Relaxed structures: monolayer α-In2Se3 (tetrahedral In down) on Al(110)

The learned potential PET-MAD placed the sheet on the contact. DFT then relaxed the sheet and the contact's outer planes.

The sheet on a slab of the contact (Al30In8Se12), relaxed in r2SCAN+rVV10:
50
Lattice="4.0278 0 0 0 13.9528 0 0 0 30.5446" pbc="T T F"
Al 2.014 1.395 7.016
Al 2.014 4.186 7.016
Al 2.014 6.976 7.016
Al 2.014 9.767 7.016
Al 2.014 12.557 7.016
Al 0 0 8.311
Al 0 2.791 8.311
Al 0 5.581 8.311
Al 0 8.372 8.311
Al 0 11.162 8.311
Al 2.014 1.395 9.79
Al 2.014 4.186 9.79
Al 2.014 6.976 9.79
Al 2.014 9.767 9.79
Al 2.014 12.557 9.79
Al 0 0 11.148
Al 0 2.791 11.148
Al 0 5.581 11.148
Al 0 8.372 11.148
Al 0 11.162 11.148
Al 2.025 12.558 12.602
Al 2.019 1.405 12.712
Al 2.015 4.16 12.683
Al 2.012 6.99 12.691
Al 2.012 9.73 12.707
Al 4.026 5.572 13.914
Al 0 11.115 13.882
Al 0.009 13.948 13.934
Al 0.005 2.791 14.04
Al 4.022 8.341 14.078
Se 0.16 12.441 15.887
Se 3.981 9.098 16.493
Se 0.052 2.468 16.621
Se 2.003 5.702 16.692
In 2.066 1.043 17.77
In 1.962 8.08 17.792
In 2.215 12.246 17.978
In 4.011 4.673 18.054
Se 0.215 11.84 19.743
Se 2.145 1.746 20.28
Se 2.11 8.335 20.299
Se 0.113 4.906 20.54
In 0.142 0.381 21.681
In 2.014 10.65 21.832
In 0.102 7.212 22.071
In 2.145 3.734 22.297
Se 2.151 13.028 22.904
Se 0.017 9.612 23.216
Se 0.129 2.442 23.456
Se 2.112 6.123 23.47

The sheet on a slab of the contact (Al35In8Se12), relaxed in r2SCAN+rVV10:
55
Lattice="4.0278 0 0 0 13.9528 0 0 0 32.029" pbc="T T F"
Al 0 0 6.99
Al 0 2.791 6.99
Al 0 5.581 6.99
Al 0 8.372 6.99
Al 0 11.162 6.99
Al 2.014 1.395 8.31
Al 2.014 4.186 8.31
Al 2.014 6.976 8.31
Al 2.014 9.767 8.31
Al 2.014 12.557 8.31
Al 0 0 9.767
Al 0 2.791 9.767
Al 0 5.581 9.767
Al 0 8.372 9.767
Al 0 11.162 9.767
Al 2.014 1.395 11.181
Al 2.014 4.186 11.181
Al 2.014 6.976 11.181
Al 2.014 9.767 11.181
Al 2.014 12.557 11.181
Al 0 0 12.597
Al 0 2.791 12.597
Al 0 5.581 12.597
Al 0 8.372 12.597
Al 0 11.162 12.597
Al 2.03 12.562 14.027
Al 2.015 4.163 14.101
Al 2.007 6.986 14.113
Al 2.021 1.414 14.156
Al 2.002 9.723 14.158
Al 4.018 11.103 15.322
Al 0.011 0.029 15.365
Al 4.027 5.564 15.353
Al 0.008 2.805 15.476
Al 4.005 8.316 15.517
Se 0.34 12.476 17.285
Se 3.899 9.106 17.924
Se 0.097 2.464 18.148
Se 1.983 5.711 18.203
In 1.873 8.123 19.249
In 2.107 1.09 19.314
In 2.526 12.326 19.412
In 3.991 4.698 19.547
Se 0.547 11.453 20.927
Se 2.231 8.204 21.757
Se 2.255 1.665 21.867
Se 0.212 4.821 22.046
In 2.037 10.541 23.214
In 0.273 0.42 23.361
In 0.222 7.144 23.546
In 2.266 3.716 23.806
Se 2.283 12.905 24.351
Se 0.058 9.574 24.64
Se 2.222 6.097 24.98
Se 0.246 2.467 25.057
